Relaxed structures: CsAuF6

Biaxial strain was applied to CsAuF6 in the (10-10) plane. Positive strain is tensile. The atoms and the rest of the lattice relaxed, so that the only stress is the imposed one.

CsAuF6 (R-3), relaxed in r2SCAN+D3(BJ)-ATM (our DFT code):
{"group": "R-3", "cell": {"a": 7.81, "c": 7.915}, "sites": [["Au", "3b", 0, 0, 0.5], ["Cs", "3a", 0, 0, 0], ["F", "18f", 0.0482, 0.2175, 0.6419]]}

CsAuF6 (R-3), relaxed in vdW-DF-C09 (SIESTA):
{"group": "R-3", "cell": {"a": 7.585, "c": 7.583}, "sites": [["Au", "3b", 0, 0, 0.5], ["Cs", "3a", 0, 0, 0], ["F", "18f", 0.0383, 0.224, 0.6509]]}

CsAuF6 (R-3), -1% biaxial strain in the (10-10) plane, relaxed in r2SCAN (our DFT code):
{"group": "P-1", "cell": {"a": 5.225, "b": 5.226, "c": 5.271, "alpha": 97.35, "beta": 97.32, "gamma": 96.36}, "sites": [["Au", "1h", 0.5, 0.5, 0.5], ["Cs", "1a", 0, 0, 0], ["F", "2i", 0.1909, 0.3103, 0.5746], ["F", "2i", 0.3069, 0.5732, 0.1906], ["F", "2i", 0.4242, 0.8123, 0.69]]}

CsAuF6 (R-3), -1% biaxial strain in the (10-10) plane, relaxed in PBEsol (our DFT code):
{"group": "P-1", "cell": {"a": 5.279, "b": 5.28, "c": 5.314, "alpha": 97.76, "beta": 97.74, "gamma": 96.57}, "sites": [["Au", "1h", 0.5, 0.5, 0.5], ["Cs", "1a", 0, 0, 0], ["F", "2i", 0.2025, 0.2981, 0.5745], ["F", "2i", 0.2934, 0.5733, 0.2013], ["F", "2i", 0.4245, 0.8014, 0.7034]]}

CsAuF6 (R-3), -1% biaxial strain in the (10-10) plane, relaxed in vdW-DF-C09 (SIESTA):
{"group": "P-1", "cell": {"a": 5.024, "b": 5.025, "c": 5.066, "alpha": 97.83, "beta": 97.8, "gamma": 96.71}, "sites": [["Au", "1h", 0.5, 0.5, 0.5], ["Cs", "1a", 0, 0, 0], ["F", "2i", 0.16, 0.575, 0.3107], ["F", "2i", 0.3099, 0.1647, 0.5739], ["F", "2i", 0.4297, 0.6927, 0.8377]]}

CsAuF6 (R-3), -2% biaxial strain in the (10-10) plane, relaxed in r2SCAN (our DFT code):
{"group": "P-1", "cell": {"a": 5.192, "b": 5.195, "c": 5.272, "alpha": 98.01, "beta": 97.95, "gamma": 95.86}, "sites": [["Au", "1h", 0.5, 0.5, 0.5], ["Cs", "1a", 0, 0, 0], ["F", "2i", 0.1907, 0.3123, 0.5751], ["F", "2i", 0.3037, 0.5702, 0.1886], ["F", "2i", 0.4239, 0.817, 0.6892]]}

CsAuF6 (R-3), -2% biaxial strain in the (10-10) plane, relaxed in PBEsol (our DFT code):
{"group": "P-1", "cell": {"a": 5.246, "b": 5.249, "c": 5.322, "alpha": 98.47, "beta": 98.4, "gamma": 96.05}, "sites": [["Au", "1h", 0.5, 0.5, 0.5], ["Cs", "1a", 0, 0, 0], ["F", "2i", 0.2007, 0.3013, 0.5729], ["F", "2i", 0.2922, 0.5713, 0.1986], ["F", "2i", 0.4246, 0.8068, 0.702]]}

CsAuF6 (R-3), -2% biaxial strain in the (10-10) plane, relaxed in vdW-DF-C09 (SIESTA):
{"group": "P-1", "cell": {"a": 4.981, "b": 4.988, "c": 5.094, "alpha": 98.46, "beta": 98.3, "gamma": 96.43}, "sites": [["Au", "1h", 0.5, 0.5, 0.5], ["Cs", "1a", 0, 0, 0], ["F", "2i", 0.1633, 0.3089, 0.573], ["F", "2i", 0.3059, 0.5689, 0.1623], ["F", "2i", 0.4233, 0.8435, 0.689]]}

CsAuF6 (R-3), -3% biaxial strain in the (10-10) plane, relaxed in r2SCAN (our DFT code):
{"group": "P-1", "cell": {"a": 5.159, "b": 5.166, "c": 5.281, "alpha": 98.76, "beta": 98.62, "gamma": 95.31}, "sites": [["Au", "1h", 0.5, 0.5, 0.5], ["Cs", "1a", 0, 0, 0], ["F", "2i", 0.1903, 0.3143, 0.5748], ["F", "2i", 0.3008, 0.5674, 0.1868], ["F", "2i", 0.4233, 0.8218, 0.6884]]}

CsAuF6 (R-3), -3% biaxial strain in the (10-10) plane, relaxed in PBEsol (our DFT code):
{"group": "P-1", "cell": {"a": 5.219, "b": 5.226, "c": 5.331, "alpha": 99.33, "beta": 99.19, "gamma": 95.35}, "sites": [["Au", "1h", 0.5, 0.5, 0.5], ["Cs", "1a", 0, 0, 0], ["F", "2i", 0.2004, 0.3046, 0.5718], ["F", "2i", 0.2895, 0.5687, 0.1962], ["F", "2i", 0.4245, 0.812, 0.7012]]}

CsAuF6 (R-3), -3% biaxial strain in the (10-10) plane, relaxed in r2SCAN+D3(BJ)-ATM (our DFT code):
{"group": "P-1", "cell": {"a": 5.119, "b": 5.125, "c": 5.249, "alpha": 98.72, "beta": 98.58, "gamma": 95.36}, "sites": [["Au", "1h", 0.5, 0.5, 0.5], ["Cs", "1a", 0, 0, 0], ["F", "2i", 0.1869, 0.3142, 0.575], ["F", "2i", 0.3018, 0.5676, 0.1838], ["F", "2i", 0.4226, 0.8249, 0.6877]]}

CsAuF6 (R-3), -3% biaxial strain in the (10-10) plane, relaxed in vdW-DF-C09 (SIESTA):
{"group": "P-1", "cell": {"a": 4.953, "b": 4.967, "c": 5.103, "alpha": 99.35, "beta": 99.05, "gamma": 95.74}, "sites": [["Au", "1h", 0.5, 0.5, 0.5], ["Cs", "1a", 0, 0, 0], ["F", "2i", 0.1646, 0.3112, 0.5745], ["F", "2i", 0.303, 0.5656, 0.1604], ["F", "2i", 0.4221, 0.8483, 0.6882]]}

CsAuF6 (R-3), -3% biaxial strain in the (10-10) plane, other dimensions held, relaxed in r2SCAN (our DFT code):
{"group": "P-1", "cell": {"a": 5.134, "b": 5.134, "c": 5.223, "alpha": 97.87, "beta": 97.87, "gamma": 96.0}, "sites": [["Au", "1h", 0.5, 0.5, 0.5], ["Cs", "1a", 0, 0, 0], ["F", "2i", 0.1782, 0.5766, 0.3124], ["F", "2i", 0.3125, 0.185, 0.5749], ["F", "2i", 0.4293, 0.6941, 0.8163]]}

CsAuF6 (R-3), -3% biaxial strain in the (10-10) plane, other dimensions held, relaxed in PBEsol (our DFT code):
{"group": "P-1", "cell": {"a": 5.182, "b": 5.182, "c": 5.272, "alpha": 98.21, "beta": 98.21, "gamma": 96.34}, "sites": [["Au", "1h", 0.5, 0.5, 0.5], ["Cs", "1a", 0, 0, 0], ["F", "2i", 0.1869, 0.5755, 0.3018], ["F", "2i", 0.303, 0.1927, 0.5727], ["F", "2i", 0.4283, 0.7034, 0.8077]]}

CsAuF6 (R-3), -3% biaxial strain in the (10-10) plane, other dimensions held, relaxed in vdW-DF-C09 (SIESTA):
{"group": "P-1", "cell": {"a": 4.934, "b": 4.934, "c": 5.019, "alpha": 98.29, "beta": 98.29, "gamma": 96.42}, "sites": [["Au", "1h", 0.5, 0.5, 0.5], ["Cs", "1a", 0, 0, 0], ["F", "2i", 0.153, 0.5766, 0.309], ["F", "2i", 0.3083, 0.1598, 0.5744], ["F", "2i", 0.4294, 0.6949, 0.8424]]}
